Relaxed structures from a DFT study of interstitial H in amorphous In-Ga oxide (In:Ga = 1:5)

They can include metastable forms and reference structures, such as a clean host or a free molecule. Learned potentials proposed many of the starting structures, and made any amorphous part.

A periodic cell (Ga60HIn12O108, charge +1), relaxed in HSE06:
181
Lattice="13.0556 0 0 0 13.0556 0 0 0 13.0556" pbc="T T T"
O 0.136 6.943 0.01
In 7.914 7.743 0.006
O 1.599 11.477 0.093
O 11.584 5.044 0.319
Ga 11.308 6.997 0.26
O 9.318 11.762 0.283
O 9.512 6.44 0.442
Ga 0.346 4.711 0.635
In 1.995 7.623 0.714
O 0.164 2.807 0.791
Ga 4.661 9.136 0.845
O 5.85 3.34 0.928
O 4.631 0.593 1.022
O 2.142 5.435 1.001
Ga 4.217 2.372 1.078
Ga 5.575 5.141 1.144
O 9.12 3.707 1.35
O 7.097 6.086 1.309
O 8.63 9.236 1.258
O 3.947 10.803 1.389
O 6.599 12.032 1.369
O 12.133 11.089 1.497
O 10.161 0.677 1.754
Ga 8.698 5.433 1.795
Ga 2.05 10.835 1.757
O 3.659 8.026 1.911
O 1.13 9.219 1.948
Ga 12.297 9.33 2.042
O 11.56 7.598 2.099
Ga 4.943 12.202 2.15
In 8.505 12.184 2.24
O 0.006 0.585 2.295
O 3.13 3.034 2.346
Ga 0.076 2.472 2.639
Ga 2.799 4.838 2.628
O 4.591 5.546 2.634
O 6.16 8.441 2.616
Ga 11.534 12.581 2.582
O 0.412 4.453 2.706
In 9.356 2.296 2.871
Ga 7.826 9.137 2.93
Ga 4.815 7.329 3.168
O 10.184 11.48 3.328
O 2.073 11.828 3.275
O 11.391 2.719 3.539
O 9.335 5.884 3.451
O 8.095 0.792 3.579
Ga 10.553 7.287 3.579
O 7.603 10.818 3.604
O 7.651 3.714 3.813
O 1.423 6.911 3.82
O 9.405 8.695 3.894
O 4.803 11.861 3.938
Ga 0.91 0.121 3.96
O 1.332 1.958 4.048
O 12.196 9.44 3.973
Ga 0.28 5.593 4.161
O 4.78 2.082 4.358
Ga 3.05 2.644 4.41
O 2.783 4.545 4.486
Ga 10.499 10.108 4.528
O 12.198 12.77 4.471
In 1.055 8.731 4.615
Ga 6.153 3.127 4.804
O 11.723 6.511 4.807
Ga 6.24 10.988 4.785
Ga 8.587 4.908 4.853
O 4.188 7.208 4.906
Ga 3.205 11.55 4.922
O 2.835 9.698 5.083
Ga 11.629 3.374 5.217
Ga 7.945 0.519 5.358
O 5.974 9.355 5.402
O 9.863 3.815 5.617
O 0.068 4.358 5.582
O 5.503 4.684 5.616
O 1.891 12.707 5.578
Ga 3.8 5.56 5.734
Ga 4.333 8.819 5.837
O 6.871 12.248 5.996
Ga 11.241 12.756 6.009
O 9.639 0.678 6.108
O 7.406 2.2 6.07
O 10.599 11.027 6.147
O 7.995 5.844 6.272
Ga 11.743 7.454 6.425
O 10.24 8.525 6.413
O 2.665 2.665 6.484
O 0.278 8.342 6.579
O 4.15 11.602 6.615
O 11.506 2.337 6.736
Ga 9.597 2.42 6.846
Ga 1.357 3.923 6.865
O 2.294 5.469 7.003
Ga 6.329 5.486 7.144
Ga 1.296 12.375 7.25
O 12.622 12.999 7.273
O 5.114 1.295 7.371
Ga 5.639 12.588 7.386
O 4.603 6.295 7.464
In 8.952 7.119 7.726
O 4.361 9 7.682
Ga 10.215 10.074 7.705
Ga 3.408 1.717 7.876
Ga 6.876 2.12 7.888
O 1.749 10.736 7.906
O 11.111 6.688 7.981
Ga 12.577 1.673 8.052
O 6.163 3.85 8.152
O 6.917 6.869 8.339
Ga 3.632 10.635 8.266
O 7.259 0.357 8.428
O 0.597 3.161 8.402
O 1.963 0.611 8.462
O 8.786 2.595 8.461
Ga 3.063 6.19 8.547
In 0.735 9.019 8.541
O 8.854 9.113 8.524
H 11.361 8.258 8.619
Ga 5.552 8.021 8.719
O 11.586 9.201 8.844
O 10.111 11.737 8.753
O 5.014 11.766 8.931
O 2.254 7.734 9.032
O 11.508 1.174 9.401
O 9.232 5.728 9.386
Ga 8.575 12.624 9.412
O 3.986 2.349 9.557
Ga 4.999 3.92 9.58
Ga 11.155 5.82 9.65
O 0.117 5.765 9.658
O 3.477 4.913 9.829
O 6.328 9.284 9.875
O 11.374 4.017 10.138
Ga 8.146 9.526 10.13
O 3.293 10.149 10.115
Ga 11.303 12.453 10.114
In 10.024 2.452 10.203
Ga 0.2 3.898 10.184
O 4.554 7.395 10.182
Ga 1.303 0.49 10.267
Ga 5.887 11.038 10.335
O 7.721 11.337 10.373
O 0.128 12.164 10.378
Ga 7.923 5.22 10.52
Ga 2.998 8.385 10.705
O 0.386 8.73 10.676
O 9.555 0.401 10.778
O 6.382 4.113 10.775
O 0.546 2.051 10.957
Ga 11.599 8.975 11.014
O 11.325 7.095 11.092
O 2.86 0.136 11.168
Ga 4.018 1.536 11.23
Ga 0.44 6.803 11.172
O 11.15 10.795 11.246
O 7.266 6.683 11.359
O 5.787 1.263 11.589
O 8.805 3.899 11.593
O 2.278 6.911 11.649
O 9.001 9.003 11.623
Ga 5.508 7.047 11.677
O 0.895 4.558 11.814
In 3.252 11.235 11.936
In 2.948 4.864 11.957
O 5.319 11.608 11.96
O 10.715 2.34 12.335
In 7.054 2.806 12.341
O 3.541 2.857 12.434
O 11.744 0.161 12.468
Ga 12.538 1.816 12.487
O 3.23 9.119 12.538
In 12.718 11.427 12.543
O 4.71 5.747 12.688
Ga 9.801 0.464 12.828
O 5.93 8.477 12.788
Ga 10.196 4.003 12.902
Ga 6.272 13.033 12.891
O 7.942 1.049 13.03
O 11.337 8.989 13.012
Ga 9.754 10.064 12.977

A periodic cell (Ga60HIn12O108, charge +1), relaxed in r2SCAN:
181
Lattice="13.0556 0 0 0 13.0556 0 0 0 13.0556" pbc="T T T"
In 7.878 7.775 0.007
O 1.587 11.472 0.046
O 7.958 1.03 0.102
O 9.325 11.749 0.242
O 11.314 9.127 0.327
O 11.572 5.104 0.383
Ga 11.313 7.115 0.457
Ga 0.313 4.637 0.62
O 9.519 6.555 0.556
In 1.935 7.634 0.669
O 0.114 2.76 0.81
Ga 4.626 9.131 0.916
O 5.843 3.345 1.004
O 2.051 5.438 0.974
O 4.661 0.599 1.073
Ga 4.194 2.386 1.141
Ga 5.539 5.146 1.196
O 9.104 3.701 1.346
O 8.495 9.33 1.252
O 7.061 6.123 1.401
O 3.885 10.823 1.367
O 6.604 11.957 1.459
O 12.45 11.196 1.604
O 10.201 0.612 1.794
Ga 8.678 5.431 1.809
Ga 1.913 10.895 1.763
O 3.557 8.021 1.94
O 1.127 9.194 1.995
Ga 12.243 9.405 2.075
In 8.556 12.113 2.22
Ga 4.906 12.176 2.175
O 11.632 7.595 2.305
O 0.029 0.603 2.357
O 3.059 3.08 2.361
O 5.963 8.581 2.609
Ga 11.58 12.543 2.626
Ga 0.067 2.462 2.683
O 0.398 4.407 2.723
Ga 2.652 4.918 2.685
O 4.515 5.549 2.664
In 9.344 2.262 2.878
Ga 7.692 9.09 2.883
Ga 4.714 7.324 3.175
O 10.275 11.207 3.174
O 2.14 11.887 3.278
O 9.359 5.778 3.476
O 8.139 0.7 3.601
O 11.365 2.716 3.578
O 1.526 6.695 3.631
Ga 10.472 7.242 3.656
O 7.647 3.66 3.826
O 7.826 10.727 3.84
O 9.171 8.524 3.923
Ga 0.914 0.114 4.012
O 12.626 9.601 4.018
O 4.878 11.808 3.963
O 1.303 1.961 4.131
Ga 0.204 5.583 4.151
O 4.761 2.04 4.314
Ga 3.038 2.638 4.394
In 1.374 8.573 4.408
O 2.78 4.509 4.539
O 12.159 12.73 4.502
Ga 9.713 10.204 4.64
Ga 6.116 3.095 4.81
O 11.732 6.526 4.82
H 12.044 9.55 4.794
Ga 8.56 4.859 4.887
O 4.136 7.212 4.932
Ga 6.286 10.979 4.878
Ga 3.254 11.558 4.94
O 2.984 9.692 5.048
Ga 11.627 3.382 5.252
Ga 7.956 0.568 5.399
O 6.098 9.296 5.422
O 0.068 4.374 5.596
O 5.489 4.664 5.622
O 1.91 12.687 5.607
O 9.883 3.876 5.706
Ga 3.789 5.534 5.755
Ga 4.435 8.807 5.87
O 6.919 12.264 6.043
Ga 11.163 12.786 6.019
O 9.652 0.841 6.096
O 7.341 2.223 6.08
O 10.628 8.903 6.07
O 10.05 11.287 6.131
O 7.948 5.862 6.268
Ga 11.832 7.525 6.426
O 0.489 8.178 6.411
O 2.668 2.645 6.513
O 4.246 11.583 6.608
O 11.565 2.381 6.805
Ga 9.667 2.501 6.946
Ga 1.363 3.912 6.867
O 2.305 5.456 7.028
Ga 6.301 5.461 7.164
Ga 1.271 12.355 7.267
O 12.579 12.955 7.272
O 5.099 1.301 7.391
Ga 5.681 12.612 7.428
O 4.615 6.317 7.469
Ga 10.349 10.146 7.638
O 4.435 9.014 7.7
O 10.996 6.588 7.758
In 8.914 7.006 7.819
Ga 3.39 1.712 7.917
Ga 6.864 2.146 7.907
O 1.85 10.751 7.885
Ga 12.642 1.643 8.091
O 6.132 3.854 8.185
In 0.816 8.995 8.346
Ga 3.705 10.649 8.289
O 7.275 0.394 8.442
O 0.627 3.172 8.437
O 6.909 6.787 8.438
O 1.894 0.624 8.477
O 8.765 2.661 8.503
O 9.034 9.051 8.459
Ga 3.072 6.17 8.57
O 11.833 9.515 8.585
Ga 5.549 7.978 8.76
O 10.138 11.781 8.784
O 2.311 7.75 8.984
O 5.072 11.779 8.969
O 11.515 1.192 9.421
Ga 8.59 12.649 9.419
O 9.25 5.699 9.453
Ga 11.189 5.888 9.543
O 3.989 2.314 9.605
Ga 4.991 3.89 9.638
O 0.115 5.805 9.621
O 6.408 9.239 9.85
O 3.469 4.89 9.852
Ga 8.233 9.506 10.05
O 11.371 4.071 10.138
O 3.418 10.141 10.139
Ga 11.327 12.473 10.135
In 10.032 2.488 10.233
Ga 0.19 3.919 10.177
O 4.536 7.378 10.21
Ga 1.321 0.435 10.315
O 7.77 11.302 10.326
Ga 11.676 9.098 10.417
Ga 5.927 10.981 10.364
O 0.129 12.111 10.377
Ga 7.913 5.193 10.564
O 0.484 8.825 10.57
Ga 2.955 8.395 10.697
O 9.516 0.45 10.808
O 6.391 4.064 10.819
O 11.34 7.307 10.838
O 0.564 2.003 10.978
Ga 0.352 6.941 11.109
O 2.906 0.091 11.172
O 11.111 10.687 11.23
Ga 4.044 1.509 11.286
O 7.229 6.628 11.427
O 8.824 3.898 11.648
O 2.205 6.899 11.604
O 8.955 8.976 11.623
O 5.819 1.237 11.653
Ga 5.464 7.031 11.719
O 0.847 4.512 11.818
In 2.898 4.856 11.975
In 3.309 11.203 11.993
O 5.396 11.571 12.003
O 11.728 0.076 12.411
O 10.742 2.319 12.373
In 7.071 2.792 12.426
Ga 12.557 1.736 12.489
O 3.543 2.842 12.472
O 3.204 9.08 12.546
In 12.695 11.284 12.525
O 4.664 5.735 12.733
Ga 9.81 0.453 12.829
O 5.876 8.467 12.818
Ga 10.241 3.992 12.935
Ga 9.759 10.05 12.91
O 0.04 7.087 12.985
Ga 6.3 13 12.962

A periodic cell (Ga60HIn12O108, charge +1), relaxed in HSE06:
181
Lattice="13.0556 0 0 0 13.0556 0 0 0 13.0556" pbc="T T T"
In 7.89 7.761 0.002
O 7.946 1.023 0.07
O 1.602 11.478 0.051
O 11.293 9.079 0.332
O 9.33 11.738 0.263
O 11.579 5.094 0.379
Ga 11.315 7.098 0.472
Ga 0.318 4.632 0.614
O 9.52 6.532 0.556
In 1.934 7.631 0.652
O 0.113 2.757 0.814
Ga 4.625 9.123 0.894
O 5.843 3.343 0.976
O 2.047 5.438 0.975
O 4.668 0.595 1.078
Ga 4.202 2.379 1.122
Ga 5.541 5.142 1.179
O 8.492 9.301 1.257
O 9.132 3.705 1.383
O 7.067 6.103 1.383
O 3.911 10.81 1.372
O 6.612 11.972 1.458
O 12.37 11.181 1.577
Ga 1.97 10.867 1.749
O 10.189 0.617 1.789
Ga 8.677 5.43 1.823
O 3.562 8.013 1.911
O 1.126 9.202 1.917
Ga 12.272 9.382 2.041
In 8.552 12.124 2.23
Ga 4.918 12.171 2.176
O 11.637 7.583 2.314
O 0.013 0.595 2.359
O 3.082 3.068 2.352
O 4.513 5.549 2.638
O 5.973 8.557 2.62
Ga 11.567 12.537 2.626
Ga 0.07 2.455 2.686
O 0.41 4.404 2.728
Ga 2.665 4.89 2.666
In 9.362 2.259 2.886
Ga 7.692 9.086 2.89
Ga 4.706 7.32 3.16
O 10.246 11.253 3.217
O 2.137 11.861 3.269
O 9.336 5.808 3.49
O 8.151 0.715 3.605
O 11.371 2.713 3.588
O 1.512 6.722 3.676
Ga 10.476 7.252 3.665
O 7.649 3.668 3.842
O 7.813 10.725 3.836
O 9.184 8.543 3.928
Ga 0.916 0.095 3.994
O 12.658 9.587 3.994
O 4.872 11.801 3.96
O 1.324 1.938 4.103
Ga 0.208 5.582 4.152
O 4.766 2.05 4.333
Ga 3.043 2.634 4.39
O 2.79 4.507 4.522
In 1.357 8.558 4.502
O 12.165 12.72 4.501
Ga 9.706 10.216 4.657
Ga 6.122 3.103 4.815
O 11.732 6.528 4.829
H 12.059 9.566 4.754
Ga 8.556 4.872 4.896
O 4.148 7.207 4.921
Ga 6.282 10.985 4.878
Ga 3.249 11.544 4.938
O 2.983 9.678 5.061
Ga 11.619 3.389 5.258
Ga 7.96 0.573 5.4
O 6.096 9.311 5.436
O 0.07 4.363 5.589
O 5.492 4.666 5.624
O 1.9 12.664 5.593
O 9.874 3.875 5.7
Ga 3.792 5.531 5.744
Ga 4.444 8.795 5.868
O 6.91 12.278 6.033
Ga 11.165 12.784 6.011
O 9.657 0.844 6.089
O 7.344 2.22 6.087
O 10.651 8.93 6.065
O 10.05 11.292 6.153
O 7.95 5.859 6.289
Ga 11.813 7.529 6.435
O 2.659 2.639 6.512
O 0.473 8.172 6.453
O 4.24 11.589 6.607
O 11.546 2.401 6.812
Ga 9.654 2.503 6.941
Ga 1.36 3.906 6.867
O 2.314 5.439 7.024
Ga 6.295 5.466 7.165
Ga 1.271 12.367 7.26
O 12.583 12.979 7.26
O 5.101 1.298 7.416
Ga 5.678 12.612 7.425
O 4.609 6.314 7.453
O 4.431 9.012 7.697
Ga 10.356 10.145 7.652
O 10.972 6.598 7.763
In 8.897 7.001 7.846
Ga 3.391 1.717 7.916
Ga 6.868 2.143 7.91
O 1.84 10.755 7.871
Ga 12.613 1.655 8.089
O 6.137 3.854 8.184
Ga 3.698 10.647 8.277
O 7.282 0.392 8.442
O 0.619 3.166 8.434
O 6.893 6.805 8.425
In 0.819 9.009 8.367
O 1.912 0.616 8.475
O 8.772 2.649 8.509
O 9.038 9.049 8.467
Ga 3.078 6.172 8.556
O 11.838 9.521 8.601
Ga 5.553 8.002 8.769
O 10.143 11.774 8.812
O 2.305 7.741 8.982
O 5.077 11.761 8.957
O 11.507 1.19 9.424
Ga 8.598 12.654 9.421
O 9.242 5.7 9.468
Ga 11.184 5.894 9.545
O 3.979 2.333 9.602
Ga 4.999 3.896 9.634
O 0.105 5.798 9.635
O 6.417 9.257 9.85
O 3.495 4.915 9.854
O 11.364 4.07 10.122
Ga 8.24 9.518 10.055
O 3.38 10.146 10.121
In 10.037 2.488 10.238
Ga 0.179 3.92 10.177
O 4.543 7.404 10.216
Ga 11.327 12.478 10.153
Ga 1.318 0.449 10.305
O 7.774 11.31 10.324
Ga 11.689 9.106 10.432
Ga 5.939 10.997 10.359
O 0.128 12.13 10.389
Ga 7.921 5.183 10.588
O 0.492 8.818 10.565
Ga 2.95 8.395 10.688
O 9.518 0.455 10.81
O 6.402 4.051 10.81
O 11.345 7.316 10.822
O 0.549 2.005 10.973
Ga 0.348 6.944 11.108
O 2.896 0.103 11.168
Ga 4.031 1.52 11.276
O 11.146 10.687 11.262
O 7.228 6.622 11.429
O 2.204 6.904 11.608
O 8.948 8.99 11.63
O 5.799 1.238 11.654
O 8.817 3.89 11.67
Ga 5.467 7.03 11.718
O 0.862 4.495 11.815
In 2.898 4.863 11.965
In 3.295 11.206 11.959
O 5.379 11.576 11.99
O 11.72 0.095 12.405
O 10.74 2.33 12.369
In 7.06 2.777 12.408
Ga 12.547 1.753 12.486
O 3.539 2.848 12.465
O 3.212 9.094 12.53
In 12.709 11.333 12.541
O 4.667 5.724 12.715
Ga 9.798 0.441 12.831
O 5.886 8.449 12.826
Ga 9.763 10.037 12.935
Ga 10.235 3.989 12.953
O 0.04 7.07 12.98
Ga 6.286 13.001 12.959

A periodic cell (Ga60HIn12O108, charge +1), relaxed in r2SCAN:
181
Lattice="13.0556 0 0 0 13.0556 0 0 0 13.0556" pbc="T T T"
O 0.153 6.92 0.024
In 7.887 7.773 0.086
O 11.405 9.023 0.106
O 1.591 11.531 0.091
O 11.582 5.054 0.301
Ga 11.321 7.018 0.268
O 9.329 11.756 0.256
O 9.519 6.481 0.434
Ga 0.351 4.739 0.607
In 2.022 7.61 0.737
O 0.168 2.824 0.766
Ga 4.611 9.188 0.783
O 5.838 3.321 0.947
O 4.623 0.591 0.997
O 2.175 5.433 0.977
Ga 4.198 2.369 1.084
Ga 5.561 5.122 1.159
O 7.108 6.037 1.248
O 9.134 3.704 1.333
O 8.686 9.261 1.307
O 6.588 12.001 1.35
O 3.912 10.831 1.372
O 12.23 11.128 1.524
O 10.189 0.69 1.725
Ga 8.723 5.437 1.772
Ga 1.999 10.862 1.755
O 3.731 8.047 1.917
O 1.145 9.206 1.946
Ga 12.285 9.298 1.948
O 11.621 7.505 2.134
Ga 4.932 12.211 2.134
In 8.5 12.179 2.203
O 0.049 0.606 2.279
O 3.096 3.024 2.346
Ga 11.567 12.61 2.545
Ga 0.115 2.488 2.615
Ga 2.755 4.841 2.639
O 0.469 4.468 2.687
O 4.583 5.526 2.654
O 6.315 8.303 2.692
In 9.382 2.297 2.869
Ga 7.905 9.12 2.998
Ga 4.872 7.307 3.173
O 10.199 11.518 3.285
O 2.08 11.848 3.275
O 9.328 5.897 3.445
O 11.438 2.731 3.496
O 8.102 0.786 3.558
Ga 10.588 7.275 3.602
O 7.635 10.82 3.616
O 7.604 3.709 3.756
O 1.479 6.883 3.767
O 12.224 9.448 3.905
O 4.815 11.854 3.922
Ga 0.915 0.139 3.965
O 9.476 8.704 3.988
O 1.318 1.979 4.078
Ga 0.278 5.612 4.143
O 4.776 2.057 4.338
Ga 3.049 2.637 4.416
Ga 10.581 10.167 4.447
O 2.783 4.535 4.496
O 12.201 12.771 4.459
In 1.06 8.715 4.554
Ga 6.14 3.117 4.792
Ga 8.584 4.856 4.801
O 11.752 6.51 4.822
Ga 6.25 10.989 4.773
O 4.22 7.206 4.918
Ga 3.207 11.556 4.905
O 2.847 9.697 5.053
Ga 11.665 3.364 5.189
Ga 7.957 0.514 5.339
O 6.014 9.367 5.45
O 9.857 3.714 5.498
O 0.091 4.364 5.562
O 5.479 4.668 5.64
O 1.908 12.731 5.576
Ga 3.797 5.56 5.719
Ga 4.344 8.834 5.822
O 6.889 12.243 5.994
Ga 11.255 12.729 6.009
O 9.648 0.637 6.115
O 7.413 2.199 6.05
O 10.68 10.954 6.131
O 8.01 5.719 6.266
O 2.676 2.673 6.482
Ga 11.782 7.336 6.533
O 0.284 8.294 6.538
O 10.233 8.386 6.633
O 4.168 11.606 6.582
O 11.533 2.333 6.717
Ga 9.625 2.4 6.82
Ga 1.367 3.936 6.853
O 2.322 5.484 6.994
Ga 6.338 5.479 7.142
Ga 1.305 12.375 7.243
O 5.125 1.327 7.336
O 12.624 12.982 7.275
Ga 5.639 12.615 7.356
O 4.642 6.33 7.537
In 9.056 6.911 7.691
O 4.358 9.014 7.667
Ga 10.404 10.031 7.735
O 11.123 6.157 7.763
Ga 3.417 1.727 7.875
Ga 6.896 2.133 7.878
H 7.973 9.43 7.941
O 1.769 10.738 7.89
Ga 12.608 1.673 8.04
O 6.193 3.864 8.174
Ga 3.638 10.648 8.244
O 6.99 6.93 8.257
O 7.266 0.365 8.419
O 8.807 2.623 8.43
O 0.61 3.181 8.398
O 1.952 0.629 8.45
In 0.702 9.021 8.497
O 8.74 9.276 8.515
Ga 3.047 6.197 8.562
Ga 5.513 7.954 8.676
O 10.112 11.727 8.751
O 11.679 9.303 8.855
O 4.986 11.832 8.909
O 2.264 7.766 9.004
O 11.524 1.179 9.385
Ga 8.569 12.612 9.411
O 9.265 5.801 9.489
O 4.012 2.351 9.551
Ga 5.011 3.933 9.59
O 0.162 5.798 9.645
Ga 11.222 5.83 9.611
O 3.466 4.904 9.822
O 6.318 9.305 9.781
O 3.382 10.167 10.115
Ga 11.306 12.454 10.105
In 10.039 2.465 10.182
Ga 0.224 3.906 10.18
O 11.398 4.039 10.187
O 4.553 7.405 10.191
Ga 1.294 0.481 10.257
Ga 8.07 9.553 10.274
Ga 5.81 11.041 10.306
O 7.667 11.367 10.41
O 0.129 12.134 10.356
Ga 7.931 5.262 10.587
Ga 2.969 8.41 10.688
O 0.476 8.776 10.708
Ga 11.652 9.016 10.749
O 9.556 0.401 10.765
O 6.371 4.164 10.814
O 0.558 2.047 10.947
O 2.865 0.143 11.141
O 11.382 7.161 11.054
Ga 4.03 1.538 11.224
Ga 0.45 6.842 11.178
O 11.117 10.752 11.269
O 7.271 6.764 11.357
O 5.807 1.258 11.567
O 8.81 3.9 11.594
O 2.296 6.916 11.64
Ga 5.503 7.07 11.692
O 9.022 8.981 11.655
O 0.906 4.562 11.802
In 3.235 11.263 11.941
In 2.963 4.87 11.954
O 5.31 11.595 11.962
O 10.72 2.319 12.322
O 11.756 0.136 12.427
In 7.06 2.808 12.361
O 3.546 2.856 12.428
Ga 12.553 1.797 12.479
O 3.191 9.136 12.53
In 12.718 11.373 12.524
O 4.712 5.776 12.708
Ga 9.816 0.465 12.81
O 5.928 8.541 12.777
Ga 10.22 3.988 12.883
Ga 6.283 13.019 12.868
O 7.948 1.036 13.048
Ga 9.827 10.06 12.982

A periodic cell (Ga60HIn12O108, charge +1), relaxed in HSE06:
181
Lattice="13.0556 0 0 0 13.0556 0 0 0 13.0556" pbc="T T T"
O 0.151 6.94 0.009
In 7.874 7.759 0.114
O 1.583 11.525 0.055
O 11.392 9.035 0.179
O 11.585 5.068 0.267
Ga 11.332 7.035 0.308
O 9.342 11.742 0.275
O 9.536 6.518 0.489
Ga 0.345 4.73 0.605
In 2.028 7.606 0.736
Ga 4.563 9.209 0.723
O 0.138 2.825 0.775
O 5.827 3.303 0.92
O 4.609 0.588 0.987
O 2.157 5.446 0.989
Ga 4.188 2.362 1.065
Ga 5.56 5.103 1.133
O 7.135 5.95 1.149
O 8.657 9.252 1.328
O 6.582 12.028 1.349
O 9.191 3.711 1.374
O 3.898 10.835 1.359
O 12.284 11.137 1.543
O 10.181 0.682 1.719
Ga 1.979 10.876 1.73
Ga 8.733 5.436 1.785
O 3.777 8.047 1.897
O 1.164 9.203 1.898
Ga 12.314 9.296 1.956
Ga 4.918 12.209 2.119
O 11.664 7.49 2.17
In 8.494 12.163 2.207
O 0.034 0.619 2.287
O 3.104 3.022 2.334
Ga 11.565 12.608 2.536
Ga 0.104 2.495 2.626
Ga 2.78 4.831 2.623
O 4.59 5.52 2.625
O 0.443 4.47 2.687
O 6.47 8.082 2.784
In 9.403 2.279 2.869
Ga 7.93 9.091 3.041
Ga 4.902 7.29 3.166
O 10.202 11.505 3.266
O 2.072 11.848 3.257
O 11.431 2.723 3.52
O 9.317 5.905 3.46
O 8.135 0.777 3.565
Ga 10.597 7.261 3.61
O 7.612 10.802 3.596
O 7.603 3.708 3.774
O 1.465 6.897 3.8
O 12.268 9.472 3.906
O 4.801 11.856 3.905
Ga 0.908 0.134 3.954
O 9.526 8.714 3.997
O 1.327 1.97 4.063
Ga 0.278 5.613 4.142
O 4.77 2.074 4.353
Ga 3.043 2.64 4.414
Ga 10.621 10.179 4.436
O 2.789 4.537 4.478
O 12.195 12.764 4.454
In 1.055 8.706 4.6
Ga 6.136 3.126 4.798
Ga 8.579 4.856 4.81
O 11.751 6.507 4.841
Ga 6.239 11.008 4.761
O 4.213 7.204 4.903
Ga 3.198 11.55 4.892
O 2.832 9.696 5.065
Ga 11.656 3.377 5.202
Ga 7.965 0.523 5.344
O 5.984 9.384 5.408
O 9.853 3.723 5.517
O 0.096 4.359 5.559
O 5.476 4.675 5.645
O 1.895 12.713 5.561
Ga 3.798 5.562 5.706
Ga 4.337 8.828 5.81
O 6.88 12.257 5.978
Ga 11.258 12.73 6.007
O 9.654 0.642 6.12
O 7.41 2.196 6.055
O 10.689 10.953 6.127
O 8.012 5.708 6.281
O 2.664 2.67 6.483
Ga 11.763 7.334 6.55
O 0.269 8.284 6.553
O 4.163 11.617 6.571
O 11.526 2.349 6.725
O 10.213 8.375 6.667
Ga 9.626 2.402 6.829
Ga 1.364 3.935 6.858
O 2.343 5.466 6.995
Ga 6.336 5.485 7.144
Ga 1.305 12.387 7.235
Ga 5.634 12.62 7.345
O 12.63 13.004 7.262
O 5.123 1.326 7.357
O 4.65 6.343 7.534
In 9.05 6.892 7.705
O 4.367 9.019 7.653
Ga 10.4 10.032 7.731
O 11.115 6.163 7.785
Ga 3.414 1.736 7.876
Ga 6.898 2.131 7.879
O 1.771 10.749 7.876
Ga 12.598 1.685 8.04
H 7.987 9.412 7.982
O 6.196 3.865 8.173
O 6.99 6.956 8.236
Ga 3.641 10.649 8.225
O 7.271 0.363 8.414
O 1.951 0.634 8.447
O 8.812 2.61 8.441
O 0.602 3.186 8.403
In 0.725 9.031 8.48
Ga 3.067 6.196 8.553
O 8.755 9.289 8.554
Ga 5.518 7.97 8.678
O 10.11 11.729 8.75
O 11.713 9.342 8.822
O 4.994 11.816 8.891
O 2.265 7.754 8.99
O 11.517 1.18 9.378
Ga 8.571 12.613 9.409
O 4.004 2.37 9.547
O 9.256 5.799 9.505
Ga 5.024 3.937 9.592
Ga 11.212 5.837 9.629
O 0.145 5.792 9.68
O 3.496 4.926 9.827
O 6.323 9.32 9.784
O 3.355 10.168 10.091
Ga 11.304 12.452 10.096
Ga 1.278 0.491 10.249
In 10.047 2.46 10.187
Ga 0.208 3.908 10.195
O 11.385 4.04 10.189
O 4.56 7.43 10.195
Ga 8.068 9.564 10.3
Ga 5.817 11.055 10.298
O 7.665 11.379 10.413
O 0.114 12.152 10.356
Ga 7.94 5.264 10.623
Ga 2.96 8.407 10.67
O 0.489 8.778 10.676
Ga 11.673 9.034 10.694
O 9.57 0.392 10.76
O 6.389 4.152 10.809
O 0.536 2.045 10.95
O 11.375 7.206 11.029
O 2.852 0.158 11.125
Ga 4.015 1.551 11.215
Ga 0.441 6.868 11.177
O 11.139 10.733 11.27
O 7.268 6.769 11.365
O 5.785 1.26 11.566
O 8.808 3.901 11.627
O 2.29 6.921 11.641
Ga 5.502 7.068 11.694
O 8.986 8.991 11.696
O 0.92 4.537 11.813
In 2.955 4.879 11.943
In 3.209 11.273 11.892
O 5.285 11.597 11.946
O 10.716 2.314 12.316
In 7.051 2.796 12.346
O 11.748 0.135 12.445
O 3.534 2.863 12.418
Ga 12.543 1.793 12.485
O 3.165 9.148 12.501
In 12.698 11.38 12.539
O 4.704 5.764 12.69
Ga 9.806 0.449 12.809
O 5.917 8.523 12.804
Ga 10.23 3.975 12.898
Ga 6.262 13.023 12.862
O 7.94 1.028 13.008
Ga 9.807 10.032 13.026
